Relaxed surfaces of Ti2V5W5Cd6 (Pmm2)

Miller indices refer to the conventional cell with roughly a = 3.1 Å, b = 3.1 Å, c = 32.4 Å. A slab's termination, or an adsorbate's site, needn't be the most stable one. Unless it was free, the lattice is the bulk crystal's, which may come from another functional.

A (001) slab (6 Cd, 2 Ti, 5 V and 5 W atoms), relaxed in r2SCAN with the first 14 atoms held:
18
Lattice="3.0618 0 0 0 3.1009 0 0 0 44.8678" pbc="T T F"
Ti 1.531 1.55 11.633
V 0 0 13.185
W 1.531 1.55 14.66
V 0 0 16.219
W 1.531 1.55 17.753
W 0 0 19.341
V 1.531 1.55 20.886
W 0 0 22.407
V 1.531 1.55 23.93
W 0 0 25.494
V 1.531 1.55 26.964
Ti 0 0 28.516
Cd 1.531 1.55 30.611
Cd 0 0 32.779
Cd 1.531 1.55 7.452
Cd 0 0 9.604
Cd 1.531 0 35.338
Cd 0 1.55 37.624

A (113) slab (30 Cd, 10 Ti, 25 V and 25 W atoms), relaxed in r2SCAN with the first 40 atoms held:
90
Lattice="4.3577 0 0 2.096 33.3025 0 0 0 27.8467" pbc="T T F"
Cd 2.151 13.816 11.643
V 2.124 25.372 11.734
Cd 3.254 8.999 11.789
Cd 4.358 4.158 11.931
W 4.303 26.863 12.032
Ti 4.33 15.871 12.054
V 2.124 28.356 12.331
V 2.151 17.393 12.358
W 4.33 18.839 12.648
W 4.303 29.89 12.638
V 2.124 31.332 12.927
V 2.151 20.368 12.954
Ti 4.303 32.853 13.231
W 4.33 21.872 13.255
Cd 2.179 11.263 13.354
Cd 3.282 6.422 13.495
Cd 4.385 1.605 13.642
W 2.151 23.429 13.567
Cd 4.358 13.389 13.779
Cd 1.103 8.572 13.926
V 4.33 24.944 13.87
Cd 2.206 3.73 14.068
Ti 2.179 15.443 14.19
W 2.151 26.435 14.168
V 4.358 16.965 14.495
V 4.33 27.929 14.467
W 2.179 18.411 14.784
W 2.151 29.463 14.774
V 4.358 19.941 15.09
V 4.33 30.904 15.063
W 2.179 21.444 15.391
Ti 2.151 32.425 15.367
Cd 4.385 10.836 15.49
Cd 1.131 5.994 15.632
W 4.358 23.001 15.703
Cd 2.234 1.178 15.779
Cd 2.206 12.961 15.915
V 2.179 24.517 16.006
Cd 3.31 8.144 16.062
Cd 4.413 3.303 16.204
Cd 2.105 14.826 7.5
Ti 4.292 16.928 7.936
V 2.123 18.442 8.259
W 4.314 19.807 8.452
V 2.142 21.315 8.771
Cd 2.069 12.127 8.967
W 4.319 22.808 8.984
W 2.135 24.319 9.3
Cd 4.284 14.254 9.421
V 4.307 25.806 9.669
Cd 1.19 9.48 9.831
Ti 2.121 16.355 9.904
W 2.123 27.271 9.921
V 4.309 17.884 10.26
V 4.298 28.721 10.278
W 2.139 19.347 10.547
W 2.12 30.26 10.545
V 4.321 20.848 10.821
V 4.295 31.602 10.879
W 2.143 22.347 11.107
Cd 4.24 11.752 11.172
Ti 2.113 33.142 11.159
Cd 1.038 6.824 11.296
W 4.317 23.876 11.412
Cd 2.187 1.965 11.478
Ti 4.366 15.148 16.265
W 4.345 25.981 16.289
V 2.183 16.699 16.538
V 2.163 27.469 16.585
W 4.361 18.045 16.881
W 4.349 28.982 16.875
V 2.185 19.576 17.149
V 2.186 30.446 17.172
Cd 2.049 10.372 17.486
W 4.36 21.043 17.522
Ti 4.376 31.962 17.535
Cd 3.254 5.656 17.791
W 2.18 22.557 17.814
Cd 0.133 0.649 17.907
V 4.356 24.073 18.061
Cd 1.115 7.727 18.322
Cd 2.423 2.809 18.37
W 2.168 25.527 18.398
V 4.342 27.003 18.62
W 2.177 28.522 18.959
V 4.389 29.885 19.168
Ti 2.231 31.392 19.532
Cd 0.919 4.946 19.721
Cd 2.347 0.115 20.13
Cd 0.226 2.178 20.475

A (110) slab (30 Cd, 10 Ti, 25 V and 25 W atoms), relaxed in r2SCAN with the first 20 atoms held:
90
Lattice="4.3577 0 0 0 32.6548 0 0 0 25.6335" pbc="T T F"
Cd 1.131 6.767 11.727
Cd 3.31 8.96 11.727
Cd 2.234 2.073 12.817
Cd 0.055 4.241 12.817
Cd 2.234 11.487 12.817
Cd 0.055 13.654 12.817
Ti 2.234 15.75 12.817
V 0.055 17.302 12.817
W 2.234 18.776 12.817
V 0.055 20.336 12.817
W 2.234 21.869 12.817
W 0.055 23.457 12.817
V 2.234 25.003 12.817
W 0.055 26.524 12.817
V 2.234 28.047 12.817
W 0.055 29.611 12.817
V 2.234 31.081 12.817
Ti 0.055 32.632 12.817
Cd 3.337 6.767 13.906
Cd 1.158 8.96 13.906
Cd 0.018 3.379 7.977
Cd 2.201 1.57 8.141
Cd 2.16 11.659 8.364
Cd 0.006 13.793 8.381
W 2.234 21.909 8.444
Cd 4.308 9.661 8.499
Ti 2.201 15.933 8.53
W 2.223 18.863 8.513
V 0.053 20.405 8.534
W 0.056 23.452 8.455
V 2.236 24.977 8.522
W 0.055 26.463 8.488
W 0.044 29.496 8.53
Ti 0.027 32.392 8.489
V 0.03 17.482 8.591
V 2.231 27.947 8.563
V 2.211 30.886 8.593
Cd 4.309 6.017 8.951
Cd 2.13 7.938 9.137
Cd 2.19 4.19 10.33
Cd 0.033 1.962 10.605
Cd 2.208 13.71 10.599
Ti 0.03 15.77 10.595
V 2.231 20.361 10.632
W 0.055 21.891 10.619
W 2.234 23.448 10.615
V 0.055 24.986 10.627
W 2.233 26.487 10.646
Ti 2.214 32.599 10.61
Cd 0.055 11.519 10.749
V 2.218 17.333 10.654
W 0.047 18.831 10.657
V 0.052 28.008 10.651
W 2.226 29.547 10.663
V 0.041 31.039 10.663
Cd 2.234 4.207 14.886
Cd 0.082 2.015 15.036
Cd 2.256 13.76 15.025
Ti 0.074 15.782 15.021
V 2.248 17.348 14.973
W 0.063 18.842 14.976
V 2.237 20.371 15.002
W 0.056 21.901 15.015
W 2.234 23.459 15.018
V 0.055 24.997 15.005
W 2.234 26.498 14.987
V 0.058 28.019 14.983
W 2.242 29.56 14.971
V 0.072 31.055 14.977
Ti 2.261 32.612 15.041
Cd 0.1 11.531 15.302
Cd 0.164 7.776 16.495
Cd 2.341 9.699 16.686
V 0.078 17.489 17.039
V 2.26 30.894 17.045
Cd 2.344 6.057 17.142
Ti 2.262 15.983 17.141
W 2.244 18.887 17.121
V 0.059 20.422 17.1
V 2.232 24.994 17.11
W 0.055 26.479 17.148
V 2.236 27.965 17.071
W 0.067 29.521 17.105
Ti 0.09 32.447 17.105
W 2.234 21.926 17.189
W 0.055 23.468 17.179
Cd 2.285 1.932 17.254
Cd 0.134 4.059 17.278
Cd 0.088 14.152 17.49
Cd 2.271 12.341 17.649

A (112) slab (30 Cd, 10 Ti, 25 V and 25 W atoms), relaxed in r2SCAN with the first 38 atoms held:
90
Lattice="4.3577 0 0 -0.0552 32.9443 0 0 0 26.7389" pbc="T T F"
W 4.303 23.828 11.113
V 2.124 25.36 11.317
W 4.303 26.867 11.518
Cd 4.33 11.674 11.689
V 2.124 28.377 11.72
W 4.303 29.927 11.927
Cd 2.151 13.822 11.976
Cd 1.076 6.852 12.145
V 2.124 31.384 12.121
Ti 4.33 15.899 12.253
Ti -0.055 32.922 12.326
Cd 3.254 9.025 12.435
V 2.151 17.438 12.458
Cd 2.179 2.055 12.604
W -0.028 18.9 12.653
Cd 0 4.203 12.89
V 2.151 20.446 12.86
W -0.028 21.965 13.062
W 2.151 23.539 13.272
V -0.028 25.072 13.477
W 2.151 26.579 13.678
Cd 2.179 11.386 13.849
V -0.028 28.088 13.879
Cd 0 13.534 14.135
W 2.151 29.639 14.086
Cd 3.282 6.564 14.304
V -0.028 31.096 14.281
Ti 2.179 15.611 14.412
Ti 2.151 32.634 14.486
Cd 1.103 8.737 14.594
V 0 17.15 14.618
Cd 0.028 1.767 14.763
W 2.179 18.611 14.813
Cd 2.206 3.915 15.05
V 0 20.157 15.019
W 2.179 21.677 15.222
W 0 23.251 15.432
V 2.179 24.783 15.636
Cd 4.153 12.494 7.376
Cd 2.039 14.592 7.57
Ti 4.249 16.664 8.03
Cd 3.433 9.776 8.316
V 2.092 18.19 8.297
W 4.303 19.574 8.402
V 2.136 21.098 8.628
W 4.312 22.606 8.748
W 2.128 24.136 8.967
V 4.301 25.643 9.238
W 2.121 27.128 9.388
Cd 1.961 12.015 9.51
V 4.297 28.603 9.649
Cd 4.253 14.216 9.814
W 2.12 30.159 9.814
Cd 3.239 7.052 9.907
Ti 2.106 16.224 10.058
V 4.3 31.523 10.062
Ti 2.179 0.127 10.231
Cd 1.112 9.195 10.257
V 4.296 17.765 10.321
Cd 0.011 2.24 10.388
W 2.132 19.25 10.522
Cd 2.233 4.398 10.56
V 4.316 20.77 10.699
W 2.135 22.288 10.891
W -0.013 26.263 15.823
V 2.163 27.768 16.022
Cd 4.303 11.191 16.178
W -0.009 29.296 16.214
Cd 2.169 13.352 16.355
V 2.185 30.778 16.416
Cd 1.067 6.393 16.483
Ti 0.001 15.464 16.509
V 2.182 17.012 16.674
Ti 0.018 32.312 16.682
Cd 3.298 8.536 16.828
Cd 2.284 1.371 16.925
W 0.003 18.384 16.933
V 2.184 19.925 17.099
Cd 0.22 3.57 17.232
W 0.002 21.415 17.375
W 2.18 22.946 17.567
V -0.002 24.474 17.715
W 2.168 25.947 17.957
V -0.017 27.433 18.082
W 2.176 28.971 18.322
Cd 3.104 5.81 18.422
V 0.032 30.344 18.444
Ti 2.232 31.87 18.712
Cd 0.141 0.997 19.17
Cd 2.387 3.089 19.366

A (111) slab (30 Cd, 10 Ti, 25 V and 25 W atoms), relaxed in r2SCAN with the first 30 atoms held:
90
Lattice="4.3577 0 0 2.1513 32.7274 0 0 0 25.1269" pbc="T T F"
V 4.33 28.129 10.646
W 2.151 29.69 10.75
V 4.33 31.157 10.848
Ti 2.151 32.705 10.952
Cd 2.179 2.069 11.091
Cd 4.358 4.231 11.235
Cd 2.179 11.461 11.718
Cd 4.358 13.624 11.862
Ti 2.179 15.715 12.002
V 4.358 17.263 12.105
W 2.179 18.735 12.203
V 4.358 20.291 12.307
W 2.179 21.821 12.409
Cd 3.282 6.68 12.49
W 4.358 23.405 12.515
Cd 1.103 8.867 12.636
V 2.179 24.948 12.618
W 4.358 26.465 12.719
V 2.179 27.984 12.82
W 4.358 29.545 12.924
V 2.179 31.012 13.022
Ti 4.358 32.56 13.125
Cd 4.385 1.923 13.265
Cd 2.206 4.086 13.409
Cd 4.385 11.316 13.892
Cd 2.206 13.479 14.036
Ti 4.385 15.57 14.175
V 2.206 17.118 14.279
W 4.385 18.59 14.377
V 2.206 20.146 14.481
Cd 2.129 11.677 7.513
Cd 4.269 13.972 7.533
Ti 2.118 16.182 7.769
V 4.314 17.746 7.908
W 2.162 19.131 7.919
V 4.353 20.669 8.041
Cd 0.955 9.056 8.141
W 2.178 22.184 8.054
Cd 3.227 6.82 8.164
W 4.355 23.725 8.168
V 2.174 25.25 8.34
W 4.342 26.74 8.399
V 2.153 28.226 8.569
W 4.327 29.786 8.629
Cd 2.194 4.188 8.841
V 2.146 31.168 8.786
Ti 2.173 -0.002 8.853
Cd 4.36 2.08 8.859
Cd 4.314 11.546 9.602
Cd 2.124 13.818 9.682
Ti 4.325 15.891 9.792
V 2.154 17.455 9.953
W 4.345 18.951 10.054
V 2.174 20.48 10.128
W 4.355 22.01 10.218
Cd 1.058 6.746 10.266
W 2.176 23.566 10.32
Cd 3.19 8.97 10.449
V 4.352 25.104 10.434
W 2.167 26.607 10.551
W 4.37 21.673 14.599
Cd 1.195 6.577 14.678
W 2.186 23.233 14.71
V 4.362 24.772 14.801
Cd 3.33 8.801 14.861
W 2.182 26.273 14.882
V 4.362 27.793 14.978
W 2.191 29.332 15.068
V 4.383 30.825 15.172
Ti 2.213 32.382 15.338
Cd 2.262 1.725 15.446
Cd 4.432 3.999 15.527
Cd 2.191 11.36 16.285
Cd 4.383 13.469 16.272
Ti 2.213 15.549 16.277
V 4.392 17.105 16.337
W 2.208 18.494 16.507
V 4.382 20.036 16.577
W 2.194 21.538 16.766
W 4.367 23.081 16.859
V 2.184 24.616 16.897
Cd 3.428 6.488 16.983
Cd 1.162 8.725 16.962
W 4.36 26.099 17.031
V 2.182 27.594 17.055
W 4.375 29.146 17.191
V 2.224 30.52 17.222
Ti 4.42 32.087 17.36
Cd 0.117 1.573 17.595
Cd 2.263 3.861 17.617

A (111) slab (30 Cd, 10 Ti, 25 V and 25 W atoms), relaxed in r2SCAN with the first 33 atoms held:
90
Lattice="4.3577 0 0 2.1513 32.7274 0 0 0 25.465" pbc="T T F"
Ti 4.358 32.56 10.807
Cd 4.385 1.923 10.947
Cd 2.206 4.086 11.091
Cd 4.385 11.316 11.573
Cd 2.206 13.479 11.718
Ti 4.385 15.57 11.857
V 2.206 17.118 11.961
W 4.385 18.59 12.059
V 2.206 20.146 12.163
Cd 1.131 6.535 12.346
W 4.385 21.676 12.265
W 2.206 23.26 12.37
Cd 3.31 8.722 12.492
V 4.385 24.803 12.473
W 2.206 26.32 12.574
V 4.385 27.839 12.676
W 2.206 29.4 12.78
V 4.385 30.867 12.878
Ti 2.206 32.415 12.981
Cd 2.234 1.778 13.121
Cd 4.413 3.941 13.265
Cd 2.234 11.171 13.747
Cd 4.413 13.334 13.892
Ti 2.234 15.425 14.031
V 4.413 16.973 14.134
W 2.234 18.445 14.233
V 4.413 20.001 14.336
W 2.234 21.531 14.438
Cd 3.337 6.39 14.52
W 4.413 23.115 14.544
V 2.234 24.658 14.647
Cd 1.158 8.577 14.666
W 4.413 26.175 14.748
Cd 2.191 13.957 7.472
Ti 4.372 16.074 7.636
V 2.199 17.617 7.759
W 4.38 18.994 7.774
V 2.204 20.527 7.893
W 4.384 22.036 7.904
W 2.205 23.573 8.018
Cd 1.003 6.686 8.119
Cd 3.163 8.915 8.244
V 4.383 25.091 8.188
W 2.202 26.578 8.253
V 4.379 28.059 8.43
W 2.194 29.617 8.503
Cd 2.213 1.916 8.713
Cd 4.405 4.019 8.717
V 4.364 30.991 8.671
Ti 2.181 32.547 8.732
Cd 2.218 11.475 9.212
Cd 4.377 13.62 9.482
Ti 2.2 15.764 9.666
V 4.38 17.322 9.815
W 2.204 18.813 9.911
V 4.383 20.337 9.985
W 2.205 21.862 10.073
Cd 3.228 6.573 10.167
W 4.384 23.414 10.173
Cd 1.024 8.908 10.323
V 2.205 24.948 10.287
W 4.382 26.443 10.407
V 2.201 27.96 10.512
W 4.377 29.496 10.631
V 2.19 30.984 10.733
V 2.224 27.673 14.84
W 4.403 29.211 14.931
V 2.235 30.701 15.032
Ti 4.42 32.245 15.19
Cd 0.115 1.543 15.305
Cd 2.341 3.723 15.434
Cd 2.169 13.511 16.192
Ti 4.378 15.415 16.156
V 2.222 16.975 16.197
W 4.413 18.362 16.36
V 2.238 19.913 16.426
W 4.416 21.419 16.602
W 2.236 22.959 16.695
V 4.415 24.497 16.74
Cd 2.073 10.251 16.858
W 2.23 25.98 16.889
V 4.404 27.475 16.924
Cd 1.471 6.038 16.956
Cd 3.869 8.114 17.096
Cd 4.308 12.036 17.1
W 2.231 29.028 17.056
V 4.437 30.405 17.089
Ti 2.279 31.936 17.259
Cd 2.335 1.306 17.563
Cd 4.544 3.415 17.636

A (112) slab (30 Cd, 10 Ti, 25 V and 25 W atoms), relaxed in r2SCAN with the first 36 atoms held:
90
Lattice="4.3577 0 0 -0.0552 32.9443 0 0 0 25.6112" pbc="T T F"
V 2.124 25.36 10.753
W 4.303 26.867 10.955
Cd 4.33 11.674 11.125
V 2.124 28.377 11.156
Cd 2.151 13.822 11.412
W 4.303 29.927 11.363
Cd 1.076 6.852 11.581
V 2.124 31.384 11.557
Ti 4.33 15.899 11.689
Ti -0.055 32.922 11.763
Cd 3.254 9.025 11.871
V 2.151 17.438 11.894
Cd 2.179 2.055 12.04
W -0.028 18.9 12.089
Cd 0 4.203 12.326
V 2.151 20.446 12.296
W -0.028 21.965 12.499
W 2.151 23.539 12.709
V -0.028 25.072 12.913
W 2.151 26.579 13.114
Cd 2.179 11.386 13.285
V -0.028 28.088 13.316
W 2.151 29.639 13.522
Cd 0 13.534 13.572
Cd 3.282 6.564 13.74
V -0.028 31.096 13.717
Ti 2.179 15.611 13.849
Ti 2.151 32.634 13.922
Cd 1.103 8.737 14.03
V 0 17.15 14.054
Cd 0.028 1.767 14.199
W 2.179 18.611 14.249
Cd 2.206 3.915 14.486
V 0 20.157 14.455
W 2.179 21.677 14.658
W 0 23.251 14.868
Cd 2.117 14.549 7.217
Ti 4.305 16.676 7.521
V 2.134 18.216 7.737
W 4.319 19.589 7.839
Cd 2.153 2.756 7.898
V 2.143 21.113 8.06
Cd 0.076 4.926 8.235
W 4.318 22.62 8.175
W 2.134 24.147 8.392
V 4.306 25.655 8.664
W 2.124 27.135 8.821
Cd 2.143 11.937 8.861
V 4.299 28.598 9.083
Cd 4.299 14.091 9.185
Cd 3.17 7.289 9.276
W 2.122 30.151 9.252
Ti 2.128 16.238 9.51
V 4.296 31.515 9.494
Ti 2.172 0.112 9.617
Cd 1.05 9.344 9.585
Cd 4.333 2.099 9.752
V 4.314 17.788 9.768
W 2.142 19.268 9.962
V 4.322 20.784 10.136
Cd 2.234 4.545 10.323
W 2.143 22.299 10.324
W 4.317 23.844 10.53
V 2.166 24.76 15.075
Cd 4.301 11.042 15.287
W -0.02 26.252 15.26
V 2.158 27.753 15.455
W -0.019 29.277 15.646
V 2.167 30.753 15.842
Cd 2.205 13.492 15.859
Cd 1.128 6.245 16.024
Ti 0.008 15.479 15.996
V 2.185 17.021 16.113
Ti -0.004 32.297 16.104
Cd 3.365 8.3 16.335
Cd 2.238 1.497 16.427
W 0.001 18.392 16.368
V 2.182 19.93 16.536
Cd 0.037 3.651 16.751
W 0 21.409 16.812
W 2.178 22.937 17.007
V -0.006 24.464 17.157
Cd 2.103 10.666 17.376
W 2.163 25.931 17.393
V -0.022 27.415 17.521
Cd 0.026 12.833 17.711
W 2.162 28.953 17.757
V -0.01 30.315 17.876
Ti 2.177 31.858 18.093
Cd 0.062 1.045 18.391

A (110) slab (30 Cd, 10 Ti, 25 V and 25 W atoms), relaxed in r2SCAN with the first 36 atoms held:
90
Lattice="4.3577 0 0 0 32.6548 0 0 0 24.5441" pbc="T T F"
Cd 0.028 2.073 10.638
Cd 2.206 4.241 10.638
Cd 0.028 11.487 10.638
Cd 2.206 13.654 10.638
Ti 0.028 15.75 10.638
V 2.206 17.302 10.638
W 0.028 18.776 10.638
V 2.206 20.336 10.638
W 0.028 21.869 10.638
W 2.206 23.457 10.638
V 0.028 25.003 10.638
W 2.206 26.524 10.638
V 0.028 28.047 10.638
W 2.206 29.611 10.638
V 0.028 31.081 10.638
Ti 2.206 32.632 10.638
Cd 1.131 6.767 11.727
Cd 3.31 8.96 11.727
Cd 2.234 2.073 12.817
Cd 0.055 4.241 12.817
Cd 2.234 11.487 12.817
Cd 0.055 13.654 12.817
Ti 2.234 15.75 12.817
V 0.055 17.302 12.817
W 2.234 18.776 12.817
V 0.055 20.336 12.817
W 2.234 21.869 12.817
W 0.055 23.457 12.817
V 2.234 25.003 12.817
W 0.055 26.524 12.817
V 2.234 28.047 12.817
W 0.055 29.611 12.817
V 2.234 31.081 12.817
Ti 0.055 32.632 12.817
Cd 3.337 6.767 13.906
Cd 1.158 8.96 13.906
Cd 0.951 6.721 7.499
Cd 3.127 9.001 7.5
Cd 0.049 4.074 8.295
Cd 2.229 11.65 8.298
Cd 2.204 1.949 8.423
Cd 0.025 13.778 8.422
Ti 2.198 15.876 8.542
W 2.203 18.834 8.509
V 0.025 20.385 8.546
W 2.206 21.904 8.471
W 0.027 23.45 8.485
V 2.205 24.993 8.542
W 0.027 26.49 8.495
W 0.024 29.557 8.516
Ti 0.02 32.508 8.543
V 0.019 17.437 8.582
V 2.204 27.992 8.557
V 2.199 30.946 8.579
Cd 3.18 6.697 9.538
Cd 0.998 9.028 9.537
Cd 0.101 1.995 15.003
Cd 2.294 4.243 15.004
Cd 0.113 11.481 15.003
Cd 2.279 13.728 15.001
Ti 0.084 15.774 15.029
V 2.256 17.34 14.975
W 0.066 18.838 14.975
V 2.238 20.367 15.003
W 0.056 21.897 15.016
W 2.235 23.453 15.02
V 0.056 24.991 15.007
W 2.236 26.491 14.987
V 0.06 28.011 14.983
W 2.246 29.552 14.97
V 0.078 31.048 14.974
Ti 2.264 32.607 15.032
Cd 1.094 6.757 16.222
Cd 3.273 8.967 16.222
V 0.096 17.486 17.037
V 2.276 30.89 17.04
Cd 0.144 4.105 17.149
Cd 2.32 11.617 17.146
Ti 2.293 15.934 17.097
W 2.248 18.87 17.119
V 0.059 20.411 17.1
V 2.234 24.985 17.112
W 0.056 26.471 17.147
V 2.239 27.958 17.07
W 0.071 29.515 17.102
Ti 0.115 32.444 17.098
Cd 2.317 1.95 17.221
Cd 0.137 13.776 17.22
W 2.235 21.917 17.19
W 0.056 23.459 17.18
